Relaxed structures: F-43m ScPtSb(110) on C2/c LuNbO4(110)

3 cells of ScPtSb(110) on 3 of LuNbO4(110), with [001] along [1-12]; the film is strained by +3.7% and +1.2% in the plane and −1.8% along its normal. The learned potential PET-MAD placed the film on the substrate, for up to three pairs of terminations. DFT then relaxed up to 6 Å on each side of the interface, with the rest of the substrate held and the rest of the film rigid, and the same atoms of each slab alone.

The interface (24 Lu, 24 Nb, 96 O, 30 Pt, 30 Sb and 30 Sc atoms), relaxed in r2SCAN+rVV10:
234
Lattice="2.6825 5.9421 0 -12.3742 5.9421 0 0 0 53.76" pbc="T T F"
O -8.516 5.854 6.996
O -3.497 5.854 6.996
O 1.522 5.854 6.996
Lu -4.893 4.217 7.529
Lu 0.125 4.217 7.529
Lu -7.23 10.159 7.529
O -4.036 2.188 7.613
O 0.983 2.188 7.613
O -6.372 8.131 7.613
O -1.455 2.716 7.931
O -8.81 8.658 7.931
O -3.791 8.658 7.931
Nb -0.227 0.863 8.261
Nb -7.582 6.805 8.261
Nb -2.563 6.805 8.261
O -11.254 5.486 8.615
O -6.235 5.486 8.615
O -1.216 5.486 8.615
O -8.856 4.271 9.286
O -3.837 4.271 9.286
O 1.181 4.271 9.286
Nb -2.637 2.808 9.418
Nb -9.993 8.75 9.418
Nb -4.974 8.75 9.418
O -1.354 0.99 9.857
O -8.71 6.932 9.857
O -3.691 6.932 9.857
O -11.182 7.546 10.306
O -6.163 7.546 10.306
O -1.144 7.546 10.306
O -6.51 3.544 10.684
O -1.491 3.544 10.684
Lu -10.258 5.479 10.701
Lu -5.239 5.479 10.701
Lu -0.22 5.479 10.701
O -8.846 9.486 10.684
Lu -0.367 1.994 11.879
O -4.136 3.907 11.896
O 0.883 3.907 11.896
Lu -7.722 7.936 11.879
Lu -2.703 7.936 11.879
O -6.473 9.849 11.896
O -11.79 5.833 12.314
O -6.771 5.833 12.314
O -1.752 5.833 12.314
O -9.28 6.447 12.609
O -4.262 6.447 12.609
O 0.757 6.447 12.609
Nb -7.918 4.52 13.115
Nb -2.899 4.52 13.115
Nb -10.254 10.462 13.115
O -1.688 3.146 13.417
O -9.043 9.088 13.417
O -4.024 9.088 13.417
O -4.283 2.074 13.833
O 0.736 2.074 13.833
O -6.62 8.016 13.833
Nb -10.427 6.642 14.135
Nb -5.408 6.642 14.135
Nb -0.39 6.642 14.135
O -9.065 4.714 14.641
O -4.046 4.714 14.641
O 0.973 4.714 14.641
O -6.555 5.328 14.936
O -1.536 5.328 14.936
O -8.892 11.27 14.936
O -1.861 1.321 15.397
Lu -5.581 3.226 15.35
Lu -0.563 3.226 15.35
O -9.216 7.264 15.397
O -4.197 7.264 15.397
Lu -7.918 9.168 15.35
O 0.562 1.666 16.494
Lu -8.091 5.703 16.541
Lu -3.072 5.703 16.541
Lu 1.947 5.703 16.541
O -6.793 7.608 16.494
O -1.774 7.608 16.494
O -7.117 3.601 16.955
O -2.098 3.601 16.955
O -9.454 9.543 16.955
O -4.608 4.215 17.251
O 0.411 4.215 17.251
O -6.944 10.157 17.251
Nb -3.245 2.288 17.756
Nb -10.6 8.23 17.756
Nb -5.582 8.23 17.756
O -9.389 6.855 18.059
O -4.37 6.855 18.059
O 0.649 6.855 18.059
O -11.985 5.784 18.475
O -6.966 5.784 18.475
O -1.947 5.784 18.475
Nb -5.755 4.409 18.777
Nb -0.736 4.409 18.777
Nb -8.091 10.351 18.777
O -4.392 2.482 19.283
O 0.627 2.482 19.283
O -6.729 8.424 19.283
O -1.878 3.091 19.535
O -9.229 9.031 19.6
O -4.224 9.039 19.588
Lu -0.919 1.003 19.962
O -4.534 5.037 19.998
O 0.498 5.007 20.035
Lu -8.269 6.931 20.018
Lu -3.247 6.933 19.996
O -9.595 5.04 20.074
Lu -3.415 3.457 21.132
O -2.102 5.346 21.083
O -9.507 11.321 21.145
O -7.191 5.353 21.176
Lu -10.769 9.418 21.197
Lu -5.742 9.365 21.205
O -2.534 1.383 21.378
O -4.819 7.276 21.574
O -9.769 7.333 21.727
O 0.07 2.013 21.878
O -2.303 7.957 21.854
O -7.295 7.901 21.982
Nb -0.875 6.036 22.309
Nb -10.998 6.021 22.399
Nb -5.959 6.001 22.409
O -4.705 4.654 22.576
O 0.256 4.569 22.7
O -7.12 10.55 22.775
O -2.319 3.498 23.107
O -4.63 9.35 23.155
O -9.7 9.534 23.243
Nb -0.97 2.258 23.477
Nb -3.304 8.007 23.491
Nb -8.433 8.181 23.54
O -2.145 6.215 23.728
O -12.07 6.338 23.882
O 0.51 6.842 23.917
O -7.028 6.039 24.026
O -4.59 6.671 24.321
Lu -3.556 4.723 24.394
Lu -8.545 4.551 24.498
O -9.452 6.955 24.538
O -4.808 2.923 24.559
Lu 1.388 4.936 24.552
O -6.995 8.55 24.735
O -0.183 3.121 24.988
Sc -6.064 7.033 25.749
Sc -10.009 7.397 26.626
Pt -4.065 3.149 26.698
Sb -8.648 10.393 26.711
Sc -1.362 3.427 26.78
Sb -0.352 6.427 26.76
Pt -0.292 0.864 27.011
Sb -4.237 8.93 26.957
Pt -8.723 5.151 27.09
Sb -3.663 4.652 28.786
Sb -7.697 6.65 28.919
Pt -5.017 7.083 28.898
Sc -2.27 7.498 28.875
Sb 0.472 2.548 28.98
Pt -0.948 4.972 29.02
Sc 1.76 5.439 29.018
Pt -9.223 8.936 28.957
Sc -6.487 9.426 29.009
Pt -4.323 3.089 31.074
Sc -1.623 3.512 31.132
Pt -8.428 5.043 31.133
Sc -5.681 5.522 31.058
Sb -0.27 6.561 31.134
Sc -9.842 7.467 31.131
Sb -4.35 8.53 31.11
Sb -8.498 10.505 31.126
Pt -0.203 1.059 31.16
Sb 0.478 2.593 33.309
Sb -3.647 4.574 33.309
Pt -0.912 5.039 33.31
Sc 1.821 5.522 33.309
Sb -7.771 6.555 33.309
Pt -5.036 7.02 33.31
Sc -2.304 7.503 33.309
Pt -9.161 9.001 33.31
Sc -6.429 9.484 33.309
Pt -0.191 1.078 35.511
Pt -4.315 3.059 35.511
Sc -1.583 3.541 35.51
Pt -8.44 5.039 35.511
Sc -5.708 5.522 35.51
Sb -0.243 6.555 35.509
Sc -9.833 7.503 35.51
Sb -4.368 8.535 35.509
Sb -8.492 10.516 35.509
Sb 0.478 2.593 37.71
Sb -3.647 4.574 37.71
Pt -0.912 5.039 37.711
Sc 1.821 5.522 37.711
Sb -7.771 6.555 37.71
Pt -5.036 7.02 37.711
Sc -2.304 7.503 37.711
Pt -9.161 9.001 37.711
Sc -6.429 9.484 37.711
Pt -0.191 1.078 39.912
Pt -4.315 3.059 39.912
Sc -1.583 3.541 39.911
Pt -8.44 5.039 39.912
Sc -5.708 5.522 39.911
Sb -0.243 6.555 39.911
Sc -9.833 7.503 39.911
Sb -4.368 8.535 39.911
Sb -8.492 10.516 39.911
Sb 0.478 2.593 42.111
Sb -3.647 4.574 42.111
Pt -0.912 5.039 42.113
Sc 1.821 5.522 42.112
Sb -7.771 6.555 42.111
Pt -5.036 7.02 42.113
Sc -2.304 7.503 42.112
Pt -9.161 9.001 42.113
Sc -6.429 9.484 42.112
Pt -0.204 1.061 44.313
Pt -4.329 3.041 44.313
Sc -1.594 3.511 44.326
Pt -8.453 5.022 44.313
Sc -5.719 5.492 44.326
Sb -0.24 6.572 44.298
Sc -9.843 7.472 44.326
Sb -4.365 8.553 44.298
Sb -8.49 10.534 44.298
Pt -0.951 4.978 46.312
Pt -5.075 6.959 46.312
Pt -9.2 8.939 46.312
Sc 1.765 5.418 46.381
Sc -2.359 7.398 46.381
Sc -6.484 9.379 46.381
Sb 0.433 2.541 46.67
Sb -3.692 4.522 46.67
Sb -7.816 6.503 46.67

The strained slab of F-43m ScPtSb(110) alone (30 Pt, 30 Sb and 30 Sc atoms), relaxed in r2SCAN+rVV10:
90
Lattice="2.6825 5.9421 0 -12.3742 5.9421 0 0 0 33.6" pbc="T T F"
Sb -0.336 6.437 6.764
Sb -4.461 8.418 6.764
Sb -8.586 10.399 6.764
Sc -1.681 3.403 7.031
Sc -5.806 5.384 7.03
Sc -9.931 7.365 7.031
Pt -0.264 1.022 7.136
Pt -4.388 3.002 7.136
Pt -8.513 4.983 7.136
Sb 0.452 2.578 9.129
Sb -3.672 4.559 9.129
Pt -0.969 4.943 9.132
Sc 1.777 5.447 9.083
Sb -7.797 6.539 9.129
Pt -5.094 6.923 9.132
Sc -2.347 7.427 9.083
Pt -9.219 8.904 9.132
Sc -6.472 9.408 9.083
Pt -0.227 1.038 11.309
Pt -4.352 3.019 11.309
Sc -1.626 3.477 11.313
Pt -8.477 5 11.309
Sc -5.751 5.458 11.313
Sb -0.279 6.511 11.293
Sc -9.876 7.439 11.312
Sb -4.403 8.492 11.293
Sb -8.528 10.472 11.293
Sb 0.446 2.553 13.494
Sb -3.679 4.534 13.494
Pt -0.944 4.999 13.496
Sc 1.788 5.482 13.495
Sb -7.804 6.515 13.494
Pt -5.069 6.98 13.496
Sc -2.337 7.463 13.495
Pt -9.194 8.961 13.496
Sc -6.461 9.444 13.495
Pt -0.223 1.038 15.696
Pt -4.348 3.019 15.696
Sc -1.615 3.502 15.695
Pt -8.472 4.999 15.696
Sc -5.74 5.482 15.695
Sb -0.275 6.515 15.695
Sc -9.865 7.463 15.695
Sb -4.4 8.495 15.695
Sb -8.525 10.476 15.695
Sb 0.446 2.553 17.896
Sb -3.679 4.534 17.896
Pt -0.944 4.999 17.897
Sc 1.788 5.482 17.896
Sb -7.804 6.515 17.896
Pt -5.069 6.98 17.897
Sc -2.337 7.463 17.896
Pt -9.194 8.961 17.897
Sc -6.461 9.444 17.896
Pt -0.223 1.038 20.098
Pt -4.348 3.019 20.098
Sc -1.615 3.502 20.097
Pt -8.472 4.999 20.098
Sc -5.74 5.482 20.097
Sb -0.275 6.515 20.096
Sc -9.865 7.463 20.097
Sb -4.4 8.495 20.096
Sb -8.525 10.476 20.096
Sb 0.446 2.553 22.297
Sb -3.679 4.534 22.297
Pt -0.944 4.999 22.299
Sc 1.788 5.482 22.298
Sb -7.804 6.515 22.297
Pt -5.069 6.98 22.299
Sc -2.337 7.463 22.298
Pt -9.194 8.961 22.299
Sc -6.461 9.444 22.298
Pt -0.236 1.021 24.499
Pt -4.361 3.002 24.499
Sc -1.626 3.471 24.511
Pt -8.486 4.982 24.499
Sc -5.751 5.452 24.511
Sb -0.273 6.532 24.483
Sc -9.876 7.433 24.511
Sb -4.397 8.513 24.483
Sb -8.522 10.494 24.483
Pt -0.983 4.938 26.498
Pt -5.108 6.919 26.498
Pt -9.232 8.899 26.498
Sc 1.733 5.378 26.567
Sc -2.392 7.359 26.567
Sc -6.516 9.339 26.567
Sb 0.401 2.501 26.856
Sb -3.724 4.482 26.856
Sb -7.849 6.463 26.856
